Relaxed surfaces of Pt2Ru3 (R3m)

Miller indices refer to the conventional cell with roughly a = 2.7 Å, c = 33.1 Å. A slab's termination, or an adsorbate's site, needn't be the most stable one. Unless it was free, the lattice is the bulk crystal's, which may come from another functional.

A (0001) slab (Pt2Ru3), relaxed in RPBE:
5
Lattice="2.7611 0 0 -1.3805 2.3911 0 0 0 23.1629" pbc="T T F"
Pt 0 0 7.208
Ru 0 1.594 9.504
Ru 0 0 11.577
Ru 0 1.594 13.651
Pt 0 0 15.946

A (0001) slab with H added as an adsorbate (HPt8Ru12), relaxed in RPBE with the first 12 atoms held:
21
Lattice="5.5221 0 0 -2.7611 4.7823 0 0 0 23.1629" pbc="T T F"
Pt 0 0 5.958
Pt 2.761 0 5.958
Pt -1.381 2.391 5.958
Pt 1.381 2.391 5.958
Ru 0 1.594 8.254
Ru 2.761 1.594 8.254
Ru -1.381 3.985 8.254
Ru 1.381 3.985 8.254
Ru 0 0 10.327
Ru 2.761 0 10.327
Ru -1.381 2.391 10.327
Ru 1.381 2.391 10.327
Ru 0 1.635 12.405
Ru 2.761 1.594 12.405
Ru -1.345 3.965 12.405
Ru 1.345 3.965 12.405
Pt 0 0 14.736
Pt -1.379 2.392 14.698
Pt 1.379 2.392 14.698
Pt 0 4.78 14.698
H 0 0 16.312

A (0001) slab with H added as an adsorbate (HPt8Ru12), relaxed in RPBE with the first 12 atoms held:
21
Lattice="5.5221 0 0 -2.7611 4.7823 0 0 0 23.1629" pbc="T T F"
Pt 0 0 5.958
Pt 2.761 0 5.958
Pt -1.381 2.391 5.958
Pt 1.381 2.391 5.958
Ru 0 1.594 8.254
Ru 2.761 1.594 8.254
Ru -1.381 3.985 8.254
Ru 1.381 3.985 8.254
Ru 0 0 10.327
Ru 2.761 0 10.327
Ru -1.381 2.391 10.327
Ru 1.381 2.391 10.327
Ru -0.001 1.593 12.408
Ru 2.761 1.587 12.402
Ru -1.375 3.988 12.402
Ru 1.374 3.988 12.402
Pt -0.001 0.023 14.727
Pt -1.361 2.378 14.727
Pt 1.358 2.378 14.725
Pt -0.002 4.781 14.696
H 2.757 3.186 15.659

A (0001) slab with H added as an adsorbate (HPt8Ru12), relaxed in RPBE with the first 12 atoms held:
21
Lattice="5.5221 0 0 -2.7611 4.7823 0 0 0 23.1629" pbc="T T F"
Pt 0 0 5.958
Pt 2.761 0 5.958
Pt -1.381 2.391 5.958
Pt 1.381 2.391 5.958
Ru 0 1.594 8.254
Ru 2.761 1.594 8.254
Ru -1.381 3.985 8.254
Ru 1.381 3.985 8.254
Ru 0 0 10.327
Ru 2.761 0 10.327
Ru -1.381 2.391 10.327
Ru 1.381 2.391 10.327
Ru 0.002 1.595 12.403
Ru 2.759 1.595 12.403
Ru -1.381 3.985 12.4
Ru 1.381 3.983 12.403
Pt 2.783 0.013 14.737
Pt 5.5 0.013 14.737
Pt 1.381 2.391 14.676
Pt 4.142 2.366 14.737
H -1.381 3.985 15.657

A (0001) slab with CO added as an adsorbate (COPt8Ru12), relaxed in RPBE with the first 12 atoms held:
22
Lattice="5.5221 0 0 -2.7611 4.7823 0 0 0 23.1629" pbc="T T F"
Pt 0 0 5.958
Pt 2.761 0 5.958
Pt -1.381 2.391 5.958
Pt 1.381 2.391 5.958
Ru 0 1.594 8.254
Ru 2.761 1.594 8.254
Ru -1.381 3.985 8.254
Ru 1.381 3.985 8.254
Ru 0 0 10.327
Ru 2.761 0 10.327
Ru -1.381 2.391 10.327
Ru 1.381 2.391 10.327
Ru -0.001 1.593 12.423
Ru 2.761 1.595 12.394
Ru -1.382 3.987 12.422
Ru 1.382 3.987 12.422
Pt 2.76 0.002 14.663
Pt -1.382 2.393 14.663
Pt 1.38 2.393 14.663
Pt -0.001 0.002 14.915
C 2.759 4.781 16.795
O 2.759 4.781 17.95

A (0001) slab with CO added as an adsorbate (COPt8Ru12), relaxed in RPBE with the first 12 atoms held:
22
Lattice="5.5221 0 0 -2.7611 4.7823 0 0 0 23.1629" pbc="T T F"
Pt 0 0 5.958
Pt 2.761 0 5.958
Pt -1.381 2.391 5.958
Pt 1.381 2.391 5.958
Ru 0 1.594 8.254
Ru 2.761 1.594 8.254
Ru -1.381 3.985 8.254
Ru 1.381 3.985 8.254
Ru 0 0 10.327
Ru 2.761 0 10.327
Ru -1.381 2.391 10.327
Ru 1.381 2.391 10.327
Ru 0 1.594 12.411
Ru 2.762 1.594 12.411
Ru -1.38 3.985 12.397
Ru 1.381 3.984 12.412
Pt 1.381 2.388 14.655
Pt 2.78 0.007 14.772
Pt 5.505 0.008 14.771
Pt 4.142 2.37 14.771
C -1.378 3.984 16.163
O -1.382 3.981 17.351

A (0001) slab with CO added as an adsorbate (COPt8Ru12), relaxed in RPBE with the first 12 atoms held:
22
Lattice="5.5221 0 0 -2.7611 4.7823 0 0 0 23.1629" pbc="T T F"
Pt 0 0 5.958
Pt 2.761 0 5.958
Pt -1.381 2.391 5.958
Pt 1.381 2.391 5.958
Ru 0 1.594 8.254
Ru 2.761 1.594 8.254
Ru -1.381 3.985 8.254
Ru 1.381 3.985 8.254
Ru 0 0 10.327
Ru 2.761 0 10.327
Ru -1.381 2.391 10.327
Ru 1.381 2.391 10.327
Ru -0.001 1.593 12.428
Ru 2.756 1.586 12.403
Ru -1.37 3.991 12.395
Ru 1.371 3.985 12.403
Pt 2.783 0.013 14.678
Pt 1.35 2.374 14.663
Pt 4.135 2.388 14.806
Pt 2.755 4.778 14.806
C -2.051 3.598 16.331
O -2.016 3.619 17.507
